Relaxed structures from a DFT study of Rh on Ta's site at the 1/2⟨111⟩ screw dislocation in Ta (Im-3m)

They can include metastable forms and reference structures, such as a clean host or a free molecule. Learned potentials proposed many of the starting structures, and made any amorphous part.

The defect in the dipole's cell (RhTa404), relaxed in PBEsol with the first 222 atoms held:
405
Lattice="20.1175 -20.9409 1.3583 20.1175 20.9409 -1.3583 0 0 8.5265" pbc="T T T"
Ta 20.804 17.443 -1.094
Ta 27.516 10.471 -0.531
Ta 15.443 8.143 -0.408
Ta 23.479 8.151 -0.363
Ta 15.443 12.799 -0.393
Ta 23.48 12.792 -0.355
Ta 19.458 5.823 -0.274
Ta 19.456 10.471 -0.34
Ta 23.482 3.508 -0.218
Ta 19.46 15.12 -0.248
Ta 19.476 1.164 -0.065
Ta 19.476 19.778 -0.01
Ta 10.098 3.543 0.249
Ta 4.705 -1.177 0.336
Ta 30.21 1.193 0.26
Ta 30.211 5.833 0.265
Ta 36.921 -1.159 0.41
Ta 11.452 -3.509 0.509
Ta 14.115 5.815 0.529
Ta 26.17 8.152 0.489
Ta 14.104 10.471 0.475
Ta 26.17 12.791 0.496
Ta 26.166 3.521 0.641
Ta 18.118 8.146 0.607
Ta 22.138 10.472 0.596
Ta 18.118 12.797 0.62
Ta 8.746 1.156 0.714
Ta 32.955 1.214 0.72
Ta 22.137 5.828 0.661
Ta 22.138 15.115 0.682
Ta 31.557 -5.825 0.795
Ta 18.129 3.491 0.756
Ta 18.13 17.451 0.797
Ta 7.401 -5.836 0.891
Ta 14.124 1.143 0.868
Ta 22.152 1.173 0.875
Ta 3.366 -3.504 1.169
Ta 35.57 -3.484 1.158
Ta 7.351 -1.213 1.179
Ta 31.56 -1.156 1.185
Ta 28.863 8.154 1.301
Ta 28.854 3.51 1.389
Ta 12.771 8.145 1.365
Ta 12.771 12.797 1.38
Ta 12.771 3.489 1.484
Ta 24.823 5.833 1.543
Ta 16.779 10.472 1.513
Ta 24.824 10.471 1.48
Ta 10.095 -5.832 1.634
Ta 30.208 -3.543 1.65
Ta 10.096 -1.192 1.639
Ta 16.785 5.818 1.579
Ta 20.797 8.15 1.568
Ta 20.796 12.794 1.581
Ta 16.786 15.125 1.607
Ta 24.825 15.109 1.56
Ta 20.803 3.499 1.711
Ta 20.804 17.443 1.748
Ta 16.803 1.158 1.829
Ta 24.821 1.179 1.782
Ta 34.231 -5.815 1.916
Ta 6.049 -3.521 2.023
Ta 31.567 3.509 1.977
Ta 12.84 -1.213 2.105
Ta 28.862 -1.151 2.151
Ta 11.442 5.825 2.249
Ta 2.035 -1.172 2.281
Ta 34.24 -1.143 2.297
Ta 27.516 10.471 2.311
Ta 27.517 5.838 2.362
Ta 15.443 8.143 2.435
Ta 15.443 12.799 2.449
Ta 23.479 8.151 2.48
Ta 19.456 10.471 2.502
Ta 23.48 12.792 2.488
Ta 11.444 1.152 2.59
Ta 27.466 1.213 2.636
Ta 15.453 3.483 2.594
Ta 23.482 3.508 2.624
Ta 19.458 5.823 2.568
Ta 19.46 15.12 2.594
Ta 8.746 -8.153 2.663
Ta 8.739 -3.509 2.764
Ta 19.476 1.164 2.777
Ta 19.476 19.778 2.833
Ta 32.885 -3.49 2.888
Ta 30.21 1.193 3.102
Ta 10.098 3.543 3.091
Ta 30.211 5.833 3.107
Ta 4.705 -1.177 3.178
Ta 36.921 -1.159 3.252
Ta 26.17 8.152 3.331
Ta 14.104 10.471 3.317
Ta 26.17 12.791 3.339
Ta 11.452 -3.509 3.352
Ta 14.115 5.815 3.371
Ta 18.118 8.146 3.449
Ta 22.138 10.472 3.438
Ta 26.166 3.521 3.483
Ta 22.137 5.828 3.503
Ta 18.118 12.796 3.462
Ta 22.138 15.115 3.524
Ta 31.557 -5.825 3.637
Ta 8.746 1.156 3.556
Ta 32.955 1.214 3.562
Ta 18.129 3.491 3.598
Ta 18.13 17.451 3.639
Ta 7.401 -5.836 3.733
Ta 14.124 1.143 3.71
Ta 22.152 1.173 3.717
Ta 3.366 -3.504 4.011
Ta 35.569 -3.484 4
Ta 7.351 -1.213 4.021
Ta 31.56 -1.156 4.027
Ta 28.863 8.154 4.143
Ta 28.854 3.51 4.232
Ta 12.771 8.145 4.207
Ta 12.771 12.797 4.222
Ta 12.771 3.489 4.326
Ta 24.824 10.471 4.322
Ta 16.785 5.818 4.422
Ta 24.823 5.833 4.386
Ta 20.797 8.15 4.41
Ta 16.779 10.472 4.355
Ta 20.796 12.794 4.423
Ta 16.786 15.125 4.449
Ta 24.825 15.109 4.402
Ta 10.095 -5.832 4.476
Ta 30.208 -3.543 4.492
Ta 10.096 -1.192 4.481
Ta 24.821 1.179 4.624
Ta 20.803 3.499 4.553
Ta 20.804 17.443 4.59
Ta 16.803 1.158 4.671
Ta 34.231 -5.815 4.759
Ta 31.567 3.509 4.819
Ta 6.049 -3.521 4.865
Ta 12.84 -1.213 4.947
Ta 28.862 -1.152 4.993
Ta 2.035 -1.172 5.123
Ta 34.24 -1.143 5.139
Ta 11.441 5.825 5.091
Ta 27.517 5.837 5.204
Ta 27.516 10.471 5.153
Ta 15.443 8.143 5.277
Ta 23.479 8.151 5.322
Ta 19.456 10.471 5.344
Ta 15.443 12.799 5.292
Ta 23.48 12.792 5.33
Ta 11.444 1.152 5.432
Ta 15.453 3.483 5.436
Ta 19.458 5.823 5.41
Ta 19.46 15.12 5.436
Ta 8.746 -8.153 5.505
Ta 27.466 1.213 5.478
Ta 23.482 3.508 5.466
Ta 8.739 -3.509 5.606
Ta 19.476 1.164 5.619
Ta 32.885 -3.489 5.73
Ta 19.476 19.778 5.675
Ta 30.21 1.193 5.944
Ta 10.098 3.543 5.934
Ta 30.211 5.833 5.949
Ta 4.705 -1.177 6.02
Ta 36.921 -1.159 6.094
Ta 11.452 -3.509 6.194
Ta 14.115 5.815 6.213
Ta 26.17 8.152 6.173
Ta 14.104 10.471 6.159
Ta 26.17 12.791 6.181
Ta 26.166 3.521 6.325
Ta 22.137 5.828 6.345
Ta 18.118 8.146 6.291
Ta 22.138 10.472 6.28
Ta 18.118 12.796 6.304
Ta 8.746 1.156 6.398
Ta 32.955 1.214 6.405
Ta 18.129 3.491 6.441
Ta 22.138 15.115 6.365
Ta 31.557 -5.825 6.479
Ta 18.13 17.451 6.481
Ta 7.401 -5.836 6.575
Ta 14.124 1.143 6.553
Ta 22.152 1.173 6.559
Ta 35.569 -3.484 6.842
Ta 3.366 -3.504 6.854
Ta 7.351 -1.213 6.863
Ta 31.56 -1.156 6.869
Ta 12.771 8.145 7.049
Ta 28.863 8.154 6.985
Ta 28.854 3.51 7.073
Ta 12.771 12.797 7.063
Ta 12.771 3.489 7.168
Ta 24.823 5.833 7.227
Ta 16.779 10.472 7.197
Ta 24.824 10.471 7.163
Ta 24.825 15.109 7.244
Ta 10.095 -5.832 7.318
Ta 30.208 -3.543 7.334
Ta 10.096 -1.192 7.323
Ta 16.785 5.818 7.263
Ta 20.797 8.15 7.252
Ta 20.796 12.794 7.264
Ta 16.786 15.125 7.291
Ta 20.803 3.499 7.395
Ta 16.803 1.158 7.513
Ta 24.821 1.179 7.466
Ta 34.231 -5.815 7.6
Ta 6.049 -3.521 7.707
Ta 31.567 3.509 7.661
Ta 12.839 -1.213 7.789
Ta 28.862 -1.152 7.835
Ta 11.442 5.825 7.933
Ta 2.035 -1.172 7.965
Ta 34.24 -1.143 7.981
Ta 27.517 5.838 8.046
Ta 8.746 -8.153 8.347
Ta 11.444 1.152 8.274
Ta 27.466 1.213 8.32
Ta 15.453 3.483 8.277
Ta 8.739 -3.509 8.448
Ta 32.885 -3.489 8.572
Ta 11.428 10.471 -0.602
Ta 34.257 3.522 -0.125
Ta 6.071 5.819 -0.014
Ta 15.485 -1.181 0.116
Ta 10.093 8.146 0.262
Ta 27.535 -3.49 0.415
Ta 27.528 -8.145 0.531
Ta 11.443 -8.153 0.599
Ta 4.734 3.491 0.744
Ta 18.155 -1.173 1.023
Ta 26.181 -1.144 1.031
Ta 32.908 5.839 1.008
Ta 22.175 -3.495 1.146
Ta 8.746 5.826 1.104
Ta 18.165 -15.114 1.209
Ta 18.167 -5.827 1.23
Ta 22.179 -12.781 1.285
Ta 18.184 -10.471 1.308
Ta 22.18 -8.159 1.298
Ta 14.141 -3.521 1.258
Ta 14.139 -12.788 1.405
Ta 26.202 -10.47 1.413
Ta 14.139 -8.152 1.413
Ta 26.188 -5.818 1.372
Ta 3.385 1.162 1.49
Ta 10.096 -10.47 1.63
Ta 30.211 -8.145 1.635
Ta 35.602 1.18 1.562
Ta 20.83 -19.773 1.909
Ta 7.42 3.492 1.854
Ta 20.83 -1.167 1.965
Ta 16.823 -17.434 2.084
Ta 20.846 -15.106 2.15
Ta 16.824 -3.509 2.114
Ta 24.85 -3.488 2.15
Ta 31.562 8.155 2.079
Ta 20.848 -5.835 2.176
Ta 11.427 10.471 2.24
Ta 16.835 -12.782 2.255
Ta 24.851 -12.792 2.294
Ta 20.848 -10.47 2.26
Ta 16.836 -8.16 2.264
Ta 24.85 -8.148 2.309
Ta 12.796 -10.47 2.432
Ta 12.791 -5.838 2.38
Ta 6.065 1.145 2.444
Ta 28.873 -10.47 2.496
Ta 28.861 -5.826 2.493
Ta 38.273 1.175 2.459
Ta 34.259 3.524 2.718
Ta 6.071 5.82 2.826
Ta 23.502 -1.159 2.913
Ta 19.502 -17.433 2.993
Ta 19.503 -3.507 3.029
Ta 15.486 -1.181 2.959
Ta 23.512 -15.11 3.143
Ta 19.504 -12.8 3.148
Ta 10.091 8.146 3.104
Ta 15.487 -15.103 3.18
Ta 23.533 -10.469 3.216
Ta 19.504 -8.142 3.16
Ta 15.488 -5.837 3.196
Ta 23.514 -5.83 3.169
Ta 15.497 -10.47 3.268
Ta 27.533 -3.49 3.258
Ta 27.528 -12.793 3.36
Ta 11.445 -8.154 3.442
Ta 27.528 -8.147 3.375
Ta 4.734 3.491 3.587
Ta 32.908 5.839 3.85
Ta 22.173 -17.442 3.947
Ta 18.156 -1.175 3.866
Ta 26.181 -1.143 3.873
Ta 8.746 5.827 3.946
Ta 22.175 -3.498 3.987
Ta 18.174 -15.101 4.061
Ta 22.173 -12.767 4.128
Ta 22.172 -8.173 4.141
Ta 18.175 -5.84 4.081
Ta 14.142 -3.523 4.1
Ta 14.142 -12.787 4.246
Ta 18.201 -10.47 4.154
Ta 26.187 -5.819 4.213
Ta 26.188 -10.47 4.264
Ta 14.142 -8.153 4.254
Ta 3.384 1.163 4.332
Ta 35.601 1.179 4.405
Ta 10.095 -10.47 4.471
Ta 30.208 -8.145 4.477
Ta 7.419 3.493 4.695
Ta 20.83 -19.772 4.751
Ta 20.83 -1.168 4.807
Ta 16.825 -17.431 4.927
Ta 31.563 8.154 4.921
Ta 20.846 -15.097 4.99
Ta 20.847 -5.843 5.016
Ta 16.827 -3.512 4.956
Ta 24.851 -3.488 4.993
Ta 16.844 -12.78 5.096
Ta 24.846 -12.788 5.134
Rh 20.847 -10.47 5.083
Ta 16.845 -8.162 5.104
Ta 24.845 -8.153 5.148
Ta 11.428 10.471 5.083
Ta 12.792 -5.839 5.221
Ta 12.795 -10.47 5.275
Ta 28.868 -10.47 5.337
Ta 28.861 -5.827 5.334
Ta 6.065 1.145 5.287
Ta 38.272 1.175 5.301
Ta 34.259 3.523 5.559
Ta 6.068 5.819 5.668
Ta 19.502 -17.435 5.835
Ta 15.485 -1.18 5.801
Ta 23.501 -1.161 5.754
Ta 19.504 -3.506 5.871
Ta 10.092 8.147 5.946
Ta 15.486 -15.103 6.021
Ta 23.513 -15.112 5.978
Ta 19.527 -12.763 5.995
Ta 19.526 -8.18 6.008
Ta 15.488 -5.838 6.038
Ta 23.513 -5.829 6.005
Ta 15.495 -10.47 6.103
Ta 23.495 -10.471 6.062
Ta 27.533 -3.491 6.099
Ta 27.528 -12.795 6.201
Ta 27.527 -8.146 6.216
Ta 11.445 -8.153 6.283
Ta 4.736 3.487 6.429
Ta 18.154 -1.175 6.707
Ta 26.181 -1.144 6.716
Ta 32.908 5.838 6.691
Ta 22.174 -17.442 6.788
Ta 22.175 -3.498 6.829
Ta 8.746 5.828 6.788
Ta 18.175 -15.101 6.895
Ta 18.176 -5.841 6.916
Ta 14.142 -3.521 6.941
Ta 22.191 -12.802 6.975
Ta 18.158 -10.472 7.001
Ta 22.192 -8.139 6.987
Ta 14.142 -12.786 7.088
Ta 26.187 -10.47 7.099
Ta 14.142 -8.154 7.096
Ta 26.184 -5.819 7.055
Ta 3.384 1.161 7.173
Ta 35.602 1.18 7.246
Ta 10.097 -10.47 7.314
Ta 30.209 -8.146 7.319
Ta 7.421 3.491 7.538
Ta 20.829 -19.774 7.592
Ta 20.829 -1.167 7.648
Ta 16.825 -17.43 7.77
Ta 20.843 -15.104 7.83
Ta 16.826 -3.513 7.8
Ta 24.852 -3.484 7.835
Ta 31.56 8.154 7.763
Ta 16.837 -12.786 7.936
Ta 20.846 -10.471 7.904
Ta 16.838 -8.155 7.944
Ta 20.844 -5.836 7.856
Ta 24.852 -12.791 7.973
Ta 24.851 -8.15 7.988
Ta 12.79 -10.47 8.118
Ta 12.792 -5.838 8.063
Ta 6.064 1.145 8.129
Ta 38.272 1.173 8.144
Ta 28.869 -10.47 8.181
Ta 28.861 -5.827 8.176
Ta 23.501 -1.158 8.596
Ta 19.502 -17.437 8.675
Ta 19.504 -3.503 8.711
Ta 23.52 -15.124 8.829
Ta 19.517 -12.778 8.84
Ta 15.484 -15.105 8.863
Ta 23.51 -10.47 8.906
Ta 19.516 -8.163 8.852
Ta 15.485 -5.836 8.88
Ta 23.521 -5.817 8.855
Ta 27.529 -12.795 9.043
Ta 15.479 -10.47 8.954
Ta 22.173 -17.444 9.631

The defect in the perfect supercell (RhTa215), relaxed in PBEsol with the first 36 atoms held:
216
Lattice="21.4369 0 -0.9474 12.0583 20.8855 0 0 0 8.5265" pbc="T T T"
Ta 8.039 9.283 0
Ta 12.058 11.603 0
Ta 24.117 13.924 0
Ta 20.097 16.244 0
Ta 10.719 9.283 0.947
Ta 6.699 11.603 0.947
Ta 18.757 13.924 0.947
Ta 22.777 16.244 0.947
Ta 9.379 6.962 1.895
Ta 9.379 11.603 1.895
Ta 21.437 13.924 1.895
Ta 21.437 18.565 1.895
Ta 8.039 9.283 2.842
Ta 12.058 11.603 2.842
Ta 24.117 13.924 2.842
Ta 20.097 16.244 2.842
Ta 10.719 9.283 3.79
Ta 6.699 11.603 3.79
Ta 18.757 13.924 3.79
Ta 22.777 16.244 3.79
Ta 9.379 6.962 4.737
Ta 9.379 11.603 4.737
Ta 21.437 13.924 4.737
Ta 21.437 18.565 4.737
Ta 8.039 9.283 5.684
Ta 12.058 11.603 5.684
Ta 24.117 13.924 5.684
Ta 20.097 16.244 5.684
Ta 10.719 9.283 6.632
Ta 6.699 11.603 6.632
Ta 18.757 13.924 6.632
Ta 22.777 16.244 6.632
Ta 9.379 6.962 7.579
Ta 9.379 11.603 7.579
Ta 21.437 13.924 7.579
Ta 21.437 18.565 7.579
Ta 21.422 0.028 -0.94
Ta 8.037 0.001 0
Ta 16.095 0.009 0
Ta 4.005 2.321 -0.001
Ta 12.064 2.321 0.003
Rh 20.097 2.32 0.002
Ta 8.037 4.641 0
Ta 16.095 4.631 0
Ta 24.099 4.631 0
Ta 20.098 6.94 0.001
Ta 4.016 6.957 0.001
Ta 12.062 6.961 0.001
Ta 16.081 9.278 -0.003
Ta 24.114 9.278 0.003
Ta 20.098 11.598 0
Ta 8.04 13.927 -0.001
Ta 16.077 13.923 -0.001
Ta 28.139 16.249 -0.003
Ta 12.057 16.251 0.001
Ta 16.073 18.57 0.001
Ta 24.12 18.566 0
Ta 32.155 18.587 0
Ta 2.663 0.01 0.948
Ta 10.721 0 0.948
Ta 18.771 0.028 0.941
Ta 6.694 2.321 0.944
Ta 14.753 2.321 0.948
Ta 22.746 2.32 0.941
Ta 10.721 4.641 0.948
Ta 18.773 4.613 0.941
Ta 22.77 6.95 0.948
Ta 6.696 6.961 0.947
Ta 14.743 6.957 0.947
Ta 18.759 9.276 0.947
Ta 14.738 11.603 0.948
Ta 22.776 11.601 0.948
Ta 10.718 13.929 0.948
Ta 26.796 13.924 0.947
Ta 30.816 16.251 0.947
Ta 18.755 18.566 0.947
Ta 26.8 18.57 0.946
Ta 14.735 16.249 0.95
Ta 5.353 0.002 1.894
Ta 13.405 0.004 1.896
Ta 9.379 2.32 1.895
Ta 17.41 2.319 1.909
Ta 5.353 4.638 1.894
Ta 13.405 4.638 1.896
Ta 21.44 4.646 1.903
Ta 17.427 6.949 1.887
Ta 25.45 6.958 1.896
Ta 5.357 9.28 1.896
Ta 13.4 9.281 1.893
Ta 21.437 9.275 1.895
Ta 17.418 11.602 1.894
Ta 25.455 11.602 1.896
Ta 13.396 13.927 1.896
Ta 17.415 16.248 1.895
Ta 25.459 16.245 1.893
Ta 13.391 18.577 1.894
Ta 29.484 18.578 1.887
Ta 8.037 0.001 2.841
Ta 16.09 0.004 2.84
Ta 4.004 2.32 2.834
Ta 12.059 2.321 2.846
Ta 20.098 2.319 2.823
Ta 8.038 4.64 2.841
Ta 16.09 4.636 2.841
Ta 24.106 4.633 2.84
Ta 20.096 6.948 2.84
Ta 12.061 6.961 2.841
Ta 16.081 9.277 2.841
Ta 24.115 9.281 2.846
Ta 20.097 11.601 2.841
Ta 8.038 13.925 2.841
Ta 16.076 13.925 2.842
Ta 12.057 16.253 2.843
Ta 28.14 16.25 2.841
Ta 16.072 18.569 2.843
Ta 24.12 18.566 2.841
Ta 32.153 18.578 2.841
Ta 12.061 20.877 2.854
Ta 2.669 0.008 3.787
Ta 10.718 0 3.79
Ta 18.764 0.014 3.786
Ta 6.693 2.321 3.788
Ta 14.736 2.319 3.798
Ta 22.761 2.32 3.785
Ta 10.718 4.641 3.79
Ta 18.766 4.628 3.785
Ta 6.697 6.96 3.789
Ta 14.741 6.959 3.788
Ta 22.777 6.963 3.799
Ta 18.759 9.279 3.786
Ta 14.738 11.603 3.789
Ta 22.776 11.602 3.791
Ta 10.717 13.927 3.789
Ta 26.798 13.926 3.788
Ta 14.737 16.246 3.793
Ta 30.816 16.249 3.788
Ta 18.756 18.566 3.789
Ta 26.799 18.568 3.788
Ta 5.355 0.001 4.735
Ta 13.402 0.001 4.739
Ta 21.429 0.014 4.742
Ta 9.379 2.321 4.737
Ta 17.434 2.321 4.742
Ta 5.355 4.641 4.735
Ta 13.403 4.64 4.739
Ta 21.43 4.627 4.742
Ta 17.417 6.964 4.728
Ta 5.359 9.282 4.738
Ta 13.398 9.282 4.737
Ta 21.437 9.278 4.739
Ta 17.419 11.601 4.736
Ta 25.455 11.601 4.739
Ta 13.397 13.925 4.738
Ta 17.418 16.245 4.737
Ta 25.457 16.245 4.736
Ta 13.399 18.563 4.746
Ta 29.475 18.563 4.728
Ta 8.04 0 5.684
Ta 16.088 0.008 5.687
Ta 4.022 2.322 5.676
Ta 12.065 2.32 5.686
Ta 20.096 2.321 5.704
Ta 8.039 4.642 5.684
Ta 16.089 4.633 5.687
Ta 24.104 4.637 5.687
Ta 20.101 6.949 5.686
Ta 4.017 6.959 5.686
Ta 12.06 6.96 5.685
Ta 16.079 9.281 5.681
Ta 24.113 9.277 5.686
Ta 20.098 11.6 5.685
Ta 8.04 13.925 5.683
Ta 16.077 13.924 5.685
Ta 12.056 16.248 5.688
Ta 28.137 16.246 5.681
Ta 16.075 18.568 5.686
Ta 24.119 18.567 5.684
Ta 32.157 18.579 5.687
Ta 2.668 0.006 6.633
Ta 10.72 0.002 6.633
Ta 6.699 2.321 6.628
Ta 14.754 2.321 6.64
Ta 10.721 4.64 6.633
Ta 18.756 4.649 6.62
Ta 22.769 6.949 6.64
Ta 6.696 6.961 6.633
Ta 14.744 6.958 6.631
Ta 18.759 9.274 6.631
Ta 14.739 11.602 6.632
Ta 22.778 11.602 6.633
Ta 10.719 13.926 6.633
Ta 26.797 13.925 6.631
Ta 14.734 16.25 6.633
Ta 30.816 16.252 6.631
Ta 18.755 18.566 6.633
Ta 26.803 18.569 6.631
Ta 30.813 20.88 6.623
Ta 5.353 0.004 7.578
Ta 13.405 0.003 7.58
Ta 1.348 2.323 7.565
Ta 9.378 2.321 7.579
Ta 17.448 2.321 7.585
Ta 5.353 4.638 7.579
Ta 13.405 4.639 7.58
Ta 21.424 4.612 7.586
Ta 17.425 6.95 7.58
Ta 5.357 9.282 7.581
Ta 13.401 9.279 7.579
Ta 21.436 9.276 7.58
Ta 17.419 11.601 7.578
Ta 25.457 11.603 7.579
Ta 13.398 13.925 7.58
Ta 17.416 16.246 7.581
Ta 25.459 16.247 7.578
Ta 13.389 18.579 7.587
Ta 29.482 18.578 7.579
